Relaxed structures: Fdd2 PtF4(100) on P3221 SiO2(10-10)

2 cells of PtF4(100) on 2 of SiO2(10-10), with [001] along [0001]; the film is strained by +1.6% and −2.7% in the plane and +0.5% along its normal. The learned potential PET-MAD placed the film on the substrate, for up to three pairs of terminations. DFT then relaxed up to 6 Å on each side of the interface, with the rest of the substrate held and the rest of the film rigid, and the same atoms of each slab alone.

The interface (64 F, 60 O, 16 Pt and 30 Si atoms), relaxed in r2SCAN+rVV10:
170
Lattice="0 5.3827 0 -9.748 0 0 0 0 53.76" pbc="T T F"
O -5.275 4.505 6.661
O -0.401 4.505 6.661
Si -4.905 3.753 7.912
Si -0.031 3.753 7.912
O -5.613 2.419 8.454
O -0.739 2.419 8.454
O -8.673 4.196 9.008
O -3.799 4.196 9.008
O -7.62 1.178 9.598
O -2.746 1.178 9.598
Si -6.153 1.794 9.844
Si -1.279 1.794 9.844
Si -8.588 5.38 10.12
Si -3.714 5.38 10.12
O -5.193 0.599 10.35
O -0.319 0.599 10.35
O -6.186 2.972 10.946
O -1.312 2.972 10.946
O -8.052 4.76 11.503
O -3.178 4.76 11.503
Si -7.129 3.579 12.106
Si -2.255 3.579 12.106
O -8.072 2.396 12.671
O -3.198 2.396 12.671
O -6.204 4.193 13.271
O -1.33 4.193 13.271
O -5.219 1.19 13.84
O -0.345 1.19 13.84
Si -8.616 1.794 14.066
Si -3.742 1.794 14.066
Si -6.179 0 14.365
Si -1.305 0 14.365
O -7.656 0.604 14.591
O -2.782 0.604 14.591
O -8.641 2.984 15.16
O -3.767 2.984 15.16
O -5.636 4.779 15.758
O -0.762 4.779 15.758
Si -9.575 3.588 16.326
Si -4.701 3.588 16.326
O -5.636 2.398 16.894
O -0.762 2.398 16.894
O -8.641 4.193 17.492
O -3.767 4.193 17.492
O -7.656 1.19 18.061
O -2.782 1.19 18.061
Si -6.179 1.794 18.286
Si -1.305 1.794 18.286
Si -8.616 0 18.587
Si -3.742 0 18.587
O -5.219 0.604 18.812
O -0.345 0.604 18.812
O -6.204 2.984 19.381
O -1.33 2.984 19.381
O -8.073 4.779 19.979
O -3.199 4.779 19.979
Si -7.138 3.588 20.547
Si -2.264 3.588 20.547
O -8.073 2.398 21.115
O -3.199 2.398 21.115
O -6.204 4.193 21.713
O -1.33 4.193 21.713
O -5.219 1.19 22.282
O -0.345 1.19 22.282
Si -8.616 1.794 22.508
Si -3.742 1.794 22.508
Si -1.295 0.003 22.807
Si -6.173 5.381 22.807
O -7.649 0.6 23.026
O -2.783 0.596 23.026
O -8.7 2.932 23.645
O -3.774 2.956 23.625
O -5.585 4.807 24.196
O -0.692 4.836 24.186
Si -9.598 3.606 24.809
Si -4.561 3.716 24.799
O -0.93 2.615 25.469
O -5.403 2.704 25.713
O -3.451 4.424 25.744
O -8.52 4.14 25.907
O -7.463 1.212 26.158
Si -8.468 0.113 26.762
Si -6.096 1.784 26.813
O -0.186 0.675 26.871
O -2.708 1.28 26.927
Si -1.209 1.933 26.93
Si -3.66 0.025 26.987
O -5.185 0.463 27.12
O -1.109 3.035 28.06
O -6.323 2.547 28.227
F -7.7 5.091 28.167
F -3.492 4.446 28.334
F -8.745 1.869 28.844
F -1.189 0.102 28.945
Pt -7.09 1.353 29.576
Pt -1.955 3.925 29.624
F -5.25 0.986 30.409
F -2.809 2.262 30.497
F -4.961 3.646 30.614
F -0.395 3.649 30.741
F -7.238 2.742 30.8
F -7.688 5.278 30.868
F -0.228 1.091 30.999
F -2.708 4.983 31.014
Pt -4.353 2.28 31.756
Pt -9.277 5.052 31.983
F -3.622 0.822 33.012
F -5.923 2.167 32.974
F -3.563 3.443 33
F -8.488 3.497 33.021
F -6.083 4.795 33.031
F -1.205 2.134 33.074
F -1.113 4.789 33.104
F -8.457 0.858 33.169
Pt -2.017 0.855 34.172
Pt -6.891 3.546 34.172
F -5.298 0.739 35.317
F -0.418 0.745 35.322
F -7.735 2.1 35.333
F -2.84 2.09 35.336
F -5.292 3.437 35.322
F -0.424 3.43 35.317
F -7.714 4.781 35.336
F -2.861 4.792 35.333
Pt -9.337 2.203 36.481
Pt -4.463 4.894 36.481
F -6.149 2.095 37.616
F -1.173 2.119 37.642
F -6.046 4.81 37.642
F -1.275 4.787 37.616
F -8.48 0.782 37.658
F -3.728 0.751 37.687
F -8.601 3.442 37.687
F -3.606 3.474 37.658
Pt -6.891 0.855 38.814
Pt -2.017 3.546 38.814
F -5.292 0.745 39.964
F -0.424 0.739 39.959
F -7.714 2.09 39.978
F -2.861 2.1 39.975
F -5.298 3.43 39.959
F -0.418 3.437 39.964
F -7.735 4.792 39.975
F -2.84 4.781 39.978
Pt -4.463 2.203 41.123
Pt -9.337 4.894 41.123
F -6.16 2.252 42.139
F -1.286 4.944 42.139
F -8.554 0.849 42.164
F -3.68 3.54 42.164
F -3.66 0.959 42.552
F -8.534 3.651 42.552
F -1.191 2.293 42.877
F -6.065 4.984 42.877
Pt -1.959 0.718 43.595
Pt -6.833 3.41 43.595
F -7.541 1.639 44.198
F -2.667 4.331 44.198
F -0.316 0.107 44.523
F -5.19 2.798 44.523
F -2.635 1.664 45.21
F -7.509 4.355 45.21
Pt -8.533 0.736 45.697
Pt -3.659 3.428 45.697
F -9.497 2.31 46.009
F -4.623 5.001 46.009
F -7.073 1.176 46.764
F -2.199 3.868 46.764
F -4.504 2.469 47.051
F -9.378 5.161 47.051

The strained slab of Fdd2 PtF4(100) alone (64 F and 16 Pt atoms), relaxed in r2SCAN+rVV10:
80
Lattice="0 5.3827 0 -9.748 0 0 0 0 32" pbc="T T F"
F -2.108 1.046 6.648
F -6.977 3.723 6.647
F -9.492 2.405 6.937
F -4.611 5.077 6.928
F -7.023 0.88 7.52
F -2.152 3.584 7.556
Pt -1.234 2.018 7.98
Pt -6.105 4.707 7.971
F -0.231 0.238 8.471
F -5.112 2.927 8.483
F -2.773 1.409 9.174
F -7.651 4.101 9.156
F -5.117 0.273 9.458
F -0.234 2.956 9.464
Pt -4.409 2.018 10.066
Pt -9.281 4.709 10.058
F -8.521 0.911 10.761
F -3.648 3.6 10.777
F -6.103 2.257 11.133
F -1.228 4.947 11.131
F -1.277 2.17 11.434
F -6.149 4.861 11.434
F -3.714 0.861 11.529
F -8.587 3.556 11.527
Pt -2.017 0.849 12.52
Pt -6.891 3.54 12.52
F -5.297 0.732 13.665
F -0.418 0.739 13.67
F -7.735 2.094 13.681
F -2.839 2.083 13.684
F -5.292 3.43 13.67
F -0.423 3.423 13.665
F -7.713 4.774 13.684
F -2.861 4.785 13.681
Pt -9.337 2.196 14.829
Pt -4.463 4.888 14.829
F -3.727 0.744 16.034
F -8.48 0.776 16.006
F -6.149 2.089 15.964
F -1.172 2.112 15.99
F -8.601 3.436 16.034
F -3.606 3.467 16.006
F -6.046 4.803 15.99
F -1.275 4.78 15.964
Pt -6.891 0.849 17.161
Pt -2.017 3.54 17.161
F -5.292 0.739 18.311
F -0.423 0.732 18.306
F -7.713 2.083 18.325
F -2.861 2.094 18.323
F -5.297 3.423 18.306
F -0.418 3.43 18.311
F -7.735 4.785 18.323
F -2.839 4.774 18.325
Pt -4.463 2.196 19.471
Pt -9.337 4.888 19.471
F -8.554 0.842 20.511
F -6.16 2.246 20.487
F -3.68 3.534 20.511
F -1.286 4.937 20.487
F -3.66 0.953 20.9
F -8.534 3.644 20.9
F -1.19 2.286 21.224
F -6.064 4.978 21.224
Pt -1.959 0.712 21.942
Pt -6.833 3.403 21.942
F -7.541 1.633 22.545
F -2.667 4.324 22.545
F -0.316 0.1 22.871
F -5.189 2.792 22.871
F -2.634 1.657 23.558
F -7.508 4.349 23.558
Pt -8.533 0.73 24.045
Pt -3.659 3.421 24.045
F -9.497 2.303 24.357
F -4.623 4.995 24.357
F -7.073 1.17 25.112
F -2.199 3.861 25.112
F -4.503 2.463 25.399
F -9.377 5.154 25.399

The interface (64 F, 60 O, 16 Pt and 30 Si atoms), relaxed in r2SCAN+rVV10:
170
Lattice="0 5.3827 0 -9.748 0 0 0 0 53.76" pbc="T T F"
O -8.764 3.945 7.021
O -3.89 3.945 7.021
O -6.995 0.761 7.259
O -2.122 0.761 7.259
Si -8.28 5.165 7.81
Si -3.406 5.165 7.81
Si -5.91 1.584 8.028
Si -1.036 1.584 8.028
O -9.342 1.032 8.117
O -4.468 1.032 8.117
O -6.19 2.802 8.972
O -1.316 2.802 8.972
O -7.778 4.863 9.375
O -2.904 4.863 9.375
Si -7.112 3.586 10.07
Si -2.238 3.586 10.07
O -8.122 2.469 10.645
O -3.248 2.469 10.645
O -6.176 4.16 11.256
O -1.302 4.16 11.256
O -5.216 1.18 11.779
O -0.342 1.18 11.779
Si -8.619 1.802 12.024
Si -3.745 1.802 12.024
Si -6.179 0 12.325
Si -1.305 0 12.325
O -7.656 0.604 12.551
O -2.782 0.604 12.551
O -8.641 2.984 13.119
O -3.767 2.984 13.119
O -5.636 4.779 13.717
O -0.762 4.779 13.717
Si -9.575 3.588 14.286
Si -4.701 3.588 14.286
O -5.636 2.398 14.854
O -0.762 2.398 14.854
O -8.641 4.193 15.452
O -3.767 4.193 15.452
O -7.656 1.19 16.02
O -2.782 1.19 16.02
Si -6.179 1.794 16.246
Si -1.305 1.794 16.246
Si -8.616 0 16.546
Si -3.742 0 16.546
O -5.219 0.604 16.772
O -0.345 0.604 16.772
O -6.204 2.984 17.34
O -1.33 2.984 17.34
O -8.073 4.779 17.938
O -3.199 4.779 17.938
Si -7.138 3.588 18.507
Si -2.264 3.588 18.507
O -8.073 2.398 19.075
O -3.199 2.398 19.075
O -6.204 4.193 19.673
O -1.33 4.193 19.673
O -5.219 1.19 20.241
O -0.345 1.19 20.241
Si -8.616 1.794 20.467
Si -3.742 1.794 20.467
Si -6.179 0 20.767
Si -1.305 0 20.767
O -7.656 0.604 20.993
O -2.782 0.604 20.993
O -8.641 2.984 21.561
O -3.767 2.984 21.561
O -0.737 4.784 22.147
O -5.602 4.802 22.152
Si -4.519 3.759 22.743
Si -9.348 3.815 22.766
O -8.232 4.71 23.502
O -3.388 4.529 23.569
O -5.262 2.71 23.693
O -0.281 2.913 23.917
O -2.33 1.416 24.295
O -7.208 1.434 24.683
Si -3.227 0.168 24.789
Si -8.18 0.172 24.875
Si -5.701 1.9 25.001
Si -0.946 1.906 24.979
O -9.655 0.701 25.257
O -4.7 0.654 25.255
O -2.362 4.818 25.926
O -7.569 4.627 26.022
O -5.7 2.827 26.323
O -1.355 2.516 26.433
Si -6.829 3.695 27.083
Si -2.096 3.778 27.108
F -3.355 0.988 27.824
O -7.82 2.734 27.891
F -5.862 4.729 27.999
O -3.332 3.669 28.092
F -0.825 4.308 28.059
F -8.329 5.128 28.484
Pt -4.119 5.209 29.1
Pt -9.03 3.55 29.252
F -4.946 1.271 30.041
F -0.124 1.808 30.07
F -2.521 0.14 30.167
F -2.496 2.818 30.255
F -7.555 2.953 30.402
F -4.925 3.955 30.453
F -7.297 0.189 30.597
F -0.276 4.438 30.615
Pt -1.635 1.62 31.395
Pt -6.506 4.212 31.595
F -3.193 1.475 32.612
F -0.824 2.809 32.591
F -5.596 0.007 32.732
F -0.814 0.217 32.683
F -8.128 1.461 32.692
F -5.666 2.727 32.673
F -8.11 4.142 32.707
F -3.238 4.128 32.675
Pt -8.949 0.203 33.816
Pt -4.075 2.895 33.816
F -7.35 0.093 34.966
F -2.482 0.087 34.961
F -4.919 1.449 34.977
F -0.024 1.438 34.98
F -7.356 2.778 34.961
F -2.476 2.785 34.966
F -4.898 4.129 34.98
F -0.045 4.14 34.977
Pt -6.521 1.551 36.125
Pt -1.647 4.242 36.125
F -5.664 0.13 37.302
F -0.911 0.099 37.33
F -3.333 1.444 37.26
F -8.105 1.467 37.286
F -5.785 2.791 37.33
F -0.79 2.822 37.302
F -8.207 4.135 37.26
F -3.231 4.158 37.286
Pt -4.075 0.203 38.458
Pt -8.949 2.895 38.458
F -7.356 0.087 39.602
F -2.476 0.093 39.608
F -4.898 1.438 39.621
F -0.045 1.449 39.619
F -7.35 2.785 39.608
F -2.482 2.778 39.602
F -4.919 4.14 39.619
F -0.024 4.129 39.621
Pt -1.647 1.551 40.767
Pt -6.521 4.242 40.767
F -5.738 0.197 41.807
F -3.344 1.601 41.783
F -0.864 2.888 41.807
F -8.218 4.292 41.783
F -0.844 0.307 42.196
F -5.718 2.999 42.196
F -8.123 1.641 42.52
F -3.249 4.332 42.52
Pt -8.891 0.067 43.239
Pt -4.017 2.758 43.239
F -4.725 0.988 43.841
F -9.599 3.679 43.841
F -2.374 2.146 44.167
F -7.248 4.838 44.167
F -9.567 1.012 44.854
F -4.693 3.703 44.854
Pt -5.717 0.085 45.341
Pt -0.843 2.776 45.341
F -6.681 1.658 45.653
F -1.807 4.349 45.653
F -4.257 0.524 46.408
F -9.131 3.216 46.408
F -1.688 1.818 46.695
F -6.562 4.509 46.695
